Relaxed structures from a DFT study of these cases:
- Zn (P63/mmc)
- pseudomorphic Zn on Mg(0001)

They can include metastable forms and reference structures, such as a clean host or a free molecule. Learned potentials proposed many of the starting structures, and made any amorphous part.

Whole layers (Mg8Zn), relaxed in r2SCAN+rVV10 with the first 2 atoms held:
9
Lattice="3.1768 0 0 1.5884 2.7512 0 0 0 40" pbc="T T F"
Mg 0 0 2
Mg 3.177 1.834 4.57
Mg 0 0 7.131
Mg 3.177 1.834 9.689
Mg 0 0 12.246
Mg 3.177 1.834 14.806
Mg 0 0 17.373
Mg 3.177 1.834 19.951
Zn 0 0 22.141

Whole layers (Mg8Zn), relaxed in r2SCAN+rVV10 with the first 2 atoms held:
9
Lattice="3.1768 0 0 1.5884 2.7512 0 0 0 40" pbc="T T F"
Mg 0 0 2
Mg 3.177 1.834 4.57
Mg 1.588 2.75 7.131
Mg 3.177 1.832 9.689
Mg 1.588 2.748 12.248
Mg 3.177 1.83 14.807
Mg 1.588 2.747 17.372
Mg 3.177 1.83 19.953
Zn 1.588 0.913 22.146

Whole layers (Mg8Zn), relaxed in PBEsol with the first 2 atoms held:
9
Lattice="3.1762 0 0 1.5881 2.7507 0 0 0 39.9924" pbc="T T F"
Mg 0 0 2
Mg 3.176 1.834 4.569
Mg 0 0 7.132
Mg 3.176 1.834 9.692
Mg 0 0 12.252
Mg 3.176 1.834 14.813
Mg 0 0 17.382
Mg 3.176 1.834 19.96
Zn 0 0 22.156

Whole layers (Mg8Zn), relaxed in rev-vdW-DF2 with the first 2 atoms held:
9
Lattice="3.1893 0 0 1.5946 2.762 0 0 0 40.1572" pbc="T T F"
Mg 0 0 2.008
Mg 3.189 1.841 4.588
Mg 0 0 7.164
Mg 3.189 1.841 9.734
Mg 0 0 12.304
Mg 3.189 1.841 14.876
Mg 0 0 17.455
Mg 3.189 1.841 20.042
Zn 0 0 22.301

Whole layers (Mg8Zn), relaxed in RPBE with the first 2 atoms held:
9
Lattice="3.2301 0 0 1.6151 2.7973 0 0 0 40.6712" pbc="T T F"
Mg 0 0 2.034
Mg 3.23 1.865 4.647
Mg 0 0 7.255
Mg 3.23 1.865 9.858
Mg 0 0 12.46
Mg 3.23 1.865 15.065
Mg 0.001 0 17.678
Mg 3.231 1.865 20.301
Zn 0.001 0 22.615

Whole layers (Mg8Zn2), relaxed in r2SCAN+rVV10 with the first 2 atoms held:
10
Lattice="3.1768 0 0 1.5884 2.7512 0 0 0 40" pbc="T T F"
Mg 0 0 2
Mg 3.177 1.834 4.57
Mg 1.588 2.75 7.131
Mg 3.177 1.832 9.686
Mg 1.588 2.748 12.244
Mg 3.177 1.829 14.805
Mg 1.588 2.746 17.37
Mg 3.177 1.828 19.957
Zn 1.588 2.744 22.135
Zn 1.588 0.91 23.986

Whole layers (Mg8Zn2), relaxed in PBEsol with the first 2 atoms held:
10
Lattice="3.1762 0 0 1.5881 2.7507 0 0 0 39.9924" pbc="T T F"
Mg 0 0 2
Mg 3.176 1.834 4.569
Mg 0 0 7.135
Mg 3.176 1.834 9.695
Mg 0 0 12.259
Mg 3.176 1.834 14.822
Mg 0 0 17.392
Mg 3.176 1.833 19.981
Zn 1.588 2.75 22.143
Zn 3.176 1.833 23.981

Whole layers (Mg8Zn2), relaxed in rev-vdW-DF2 with the first 2 atoms held:
10
Lattice="3.1893 0 0 1.5946 2.762 0 0 0 40.1572" pbc="T T F"
Mg 0 0 2.008
Mg 3.189 1.841 4.588
Mg 0 0 7.165
Mg 3.189 1.841 9.735
Mg 0 0 12.31
Mg 3.19 1.841 14.885
Mg 0 0 17.465
Mg 3.19 1.841 20.061
Zn 1.595 2.762 22.266
Zn 3.19 1.841 24.213

Whole layers (Mg8Zn2), relaxed in RPBE with the first 2 atoms held:
10
Lattice="3.2301 0 0 1.6151 2.7973 0 0 0 40.6712" pbc="T T F"
Mg 0 0 2.034
Mg 3.23 1.865 4.647
Mg 0 0 7.256
Mg 3.23 1.865 9.857
Mg 0 0 12.463
Mg 3.23 1.865 15.069
Mg 0 0 17.681
Mg 3.23 1.865 20.311
Zn 0 0 22.581
Zn 3.23 1.865 24.592

Whole layers (Mg8Zn2), relaxed in r2SCAN+rVV10 with the first 2 atoms held:
10
Lattice="3.1768 0 0 1.5884 2.7512 0 0 0 40" pbc="T T F"
Mg 0 0 2
Mg 3.177 1.834 4.57
Mg 0 0.001 7.131
Mg 3.177 1.835 9.687
Mg 0.001 0.002 12.244
Mg 3.178 1.836 14.805
Mg 0.001 0.002 17.372
Mg 3.178 1.836 19.958
Zn 0.001 0.002 22.113
Zn 3.178 1.836 23.937

Whole layers (Mg8Zn3), relaxed in r2SCAN+rVV10 with the first 2 atoms held:
11
Lattice="3.1768 0 0 1.5884 2.7512 0 0 0 40" pbc="T T F"
Mg 0 0 2
Mg 3.177 1.834 4.57
Mg 0 0 7.136
Mg 3.177 1.834 9.699
Mg 0 0 12.261
Mg 3.177 1.834 14.823
Mg 0 0 17.395
Mg 3.177 1.834 19.975
Zn 0 0 22.119
Zn 3.177 1.835 23.96
Zn 1.588 0.918 25.8

Whole layers (Mg8Zn3), relaxed in PBEsol with the first 2 atoms held:
11
Lattice="3.1762 0 0 1.5881 2.7507 0 0 0 39.9924" pbc="T T F"
Mg 0 0 2
Mg 3.176 1.834 4.569
Mg 0 0 7.14
Mg 3.176 1.834 9.707
Mg 0 0 12.276
Mg 3.176 1.834 14.841
Mg 0 0 17.416
Mg 3.176 1.834 19.998
Zn 0 0 22.136
Zn 3.176 1.834 23.969
Zn 0 0 25.794

Whole layers (Mg8Zn3), relaxed in rev-vdW-DF2 with the first 2 atoms held:
11
Lattice="3.1893 0 0 1.5946 2.762 0 0 0 40.1572" pbc="T T F"
Mg 0 0 2.008
Mg 3.189 1.841 4.588
Mg 1.595 2.762 7.171
Mg 3.189 1.841 9.748
Mg 1.595 2.761 12.328
Mg 3.189 1.84 14.901
Mg 1.594 2.761 17.485
Mg 3.189 1.84 20.071
Zn 1.594 2.76 22.246
Zn 3.189 1.839 24.16
Zn 1.594 2.76 26.09

Whole layers (Mg8Zn3), relaxed in RPBE with the first 2 atoms held:
11
Lattice="3.2301 0 0 1.6151 2.7973 0 0 0 40.6712" pbc="T T F"
Mg 0 0 2.034
Mg 3.23 1.865 4.647
Mg 0 0 7.261
Mg 3.23 1.865 9.87
Mg 0 0 12.481
Mg 3.23 1.865 15.085
Mg 0 0 17.701
Mg 3.23 1.865 20.322
Zn 0 0 22.562
Zn 3.23 1.865 24.545
Zn 1.615 2.797 26.546

Whole layers (Mg8Zn3), relaxed in r2SCAN+rVV10 with the first 2 atoms held:
11
Lattice="3.1768 0 0 1.5884 2.7512 0 0 0 40" pbc="T T F"
Mg 0 0 2
Mg 3.177 1.834 4.57
Mg 1.589 2.75 7.137
Mg 3.178 1.833 9.7
Mg 1.59 2.75 12.263
Mg 3.18 1.834 14.827
Mg 1.592 2.751 17.399
Mg 3.182 1.833 19.983
Zn 1.594 2.75 22.119
Zn 3.182 1.833 23.944
Zn 1.594 2.75 25.758

Whole layers (Mg8Zn), relaxed in r2SCAN+rVV10 with the first 2 atoms held:
9
Lattice="3.1768 0 0 1.5884 2.7512 0 0 0 40" pbc="T T F"
Mg 0 0 2
Mg 3.177 1.834 4.57
Mg 0 0 7.131
Mg 3.177 1.834 9.689
Mg 0 0 12.25
Mg 3.177 1.834 14.812
Mg 0 0 17.404
Zn 3.177 1.834 19.566
Mg 0 0 21.746

Whole layers (Mg8Zn), relaxed in r2SCAN+rVV10 with the first 2 atoms held:
9
Lattice="3.1768 0 0 1.5884 2.7512 0 0 0 40" pbc="T T F"
Mg 0 0 2
Mg 3.177 1.834 4.57
Mg 3.177 0.001 7.13
Mg 3.177 1.835 9.687
Mg 3.177 0.001 12.248
Mg 3.177 1.835 14.81
Mg 3.177 0.001 17.398
Zn 3.177 1.835 19.56
Mg 1.588 0.918 21.743

Whole layers (Mg8Zn), relaxed in PBEsol with the first 2 atoms held:
9
Lattice="3.1762 0 0 1.5881 2.7507 0 0 0 39.9924" pbc="T T F"
Mg 0 0 2
Mg 3.176 1.834 4.569
Mg 0 0 7.131
Mg 3.176 1.834 9.691
Mg 0 0 12.254
Mg 3.176 1.834 14.815
Mg 0 0 17.412
Zn 3.176 1.834 19.569
Mg 0 0 21.745

Whole layers (Mg8Zn), relaxed in rev-vdW-DF2 with the first 2 atoms held:
9
Lattice="3.1893 0 0 1.5946 2.762 0 0 0 40.1572" pbc="T T F"
Mg 0 0 2.008
Mg 3.189 1.841 4.588
Mg 0 0 7.162
Mg 3.189 1.841 9.733
Mg 0 0 12.306
Mg 3.189 1.841 14.876
Mg 0 0 17.477
Zn 3.189 1.841 19.655
Mg 0 0 21.867

Whole layers (Mg8Zn), relaxed in RPBE with the first 2 atoms held:
9
Lattice="3.2301 0 0 1.6151 2.7973 0 0 0 40.6712" pbc="T T F"
Mg 0 0 2.034
Mg 3.23 1.865 4.647
Mg 0 0 7.254
Mg 3.23 1.865 9.857
Mg 0 0 12.464
Mg 3.23 1.865 15.068
Mg 0 0 17.706
Zn 3.23 1.865 19.939
Mg 0 0 22.201
